Relaxed surfaces of FePd (P4/mmm)

Miller indices refer to the conventional cell with roughly a = 2.7 Å, c = 3.7 Å. A slab's termination, or an adsorbate's site, needn't be the most stable one. Unless it was free, the lattice is the bulk crystal's, which may come from another functional.

A (101) slab (4 Fe and 4 Pd atoms, net moment 13.6 μB), relaxed in RPBE:
8
Lattice="2.7396 0 0 0 4.6889 0 0 0 20.9501" pbc="T T F"
Pd 1.37 0.764 7.113
Fe 0 3.063 7.268
Fe 0 1.495 9.291
Pd 1.37 3.863 9.397
Pd 1.37 2.201 11.553
Fe 0 4.569 11.659
Fe 0 3.001 13.682
Pd 1.37 0.61 13.837

A (101) slab with O added as an adsorbate (16 Fe, 1 O and 16 Pd atoms, net moment 54.8 μB), relaxed in RPBE with the first 16 atoms held:
33
Lattice="5.4792 4.6889 0 -5.4792 4.6889 0 0 0 20.9501" pbc="T T F"
Pd -4.109 5.453 5.863
Pd -1.37 5.453 5.863
Pd 1.37 5.453 5.863
Pd 4.109 5.453 5.863
Fe -2.74 3.063 6.018
Fe 0 3.063 6.018
Fe 2.74 3.063 6.018
Fe 0 7.752 6.018
Fe 0 1.495 8.041
Fe -2.74 6.184 8.041
Fe 0 6.184 8.041
Fe 2.74 6.184 8.041
Pd -4.109 3.863 8.147
Pd -1.37 3.863 8.147
Pd 1.37 3.863 8.147
Pd 4.109 3.863 8.147
Pd -1.374 2.216 10.305
Pd 1.37 2.19 10.3
Pd -1.365 6.905 10.305
Pd 1.37 6.892 10.316
Fe -2.741 4.572 10.411
Fe 0.002 4.571 10.386
Fe 2.737 4.571 10.386
Fe 0.002 9.261 10.411
Fe 0.008 2.993 12.42
Fe 2.732 2.993 12.42
Fe -2.707 2.968 12.496
Fe -0.033 7.657 12.496
Pd 1.37 5.216 12.571
Pd -1.359 5.304 12.552
Pd 4.098 5.304 12.552
Pd -4.109 5.411 12.62
O 1.37 8.098 13.642

A (101) slab (16 Fe and 16 Pd atoms, net moment 54.8 μB), relaxed in RPBE with the first 16 atoms held:
32
Lattice="5.4792 4.6889 0 -5.4792 4.6889 0 0 0 20.9501" pbc="T T F"
Pd -4.109 5.453 5.863
Pd -1.37 5.453 5.863
Pd 1.37 5.453 5.863
Pd 4.109 5.453 5.863
Fe -2.74 3.063 6.018
Fe 0 3.063 6.018
Fe 2.74 3.063 6.018
Fe 0 7.752 6.018
Fe 0 1.495 8.041
Fe -2.74 6.184 8.041
Fe 0 6.184 8.041
Fe 2.74 6.184 8.041
Pd -4.109 3.863 8.147
Pd -1.37 3.863 8.147
Pd 1.37 3.863 8.147
Pd 4.109 3.863 8.147
Pd -1.37 2.201 10.303
Pd 1.37 2.201 10.302
Pd -1.37 6.89 10.303
Pd 1.37 6.892 10.303
Fe -2.738 4.568 10.409
Fe 0.001 4.569 10.411
Fe 2.739 4.569 10.411
Fe -0.002 9.257 10.409
Fe -2.738 3.001 12.432
Fe 0.001 3.006 12.43
Fe 2.739 3.006 12.43
Fe -0.001 7.69 12.432
Pd -4.109 5.295 12.583
Pd -1.371 5.3 12.59
Pd 1.37 5.305 12.59
Pd 4.11 5.3 12.59
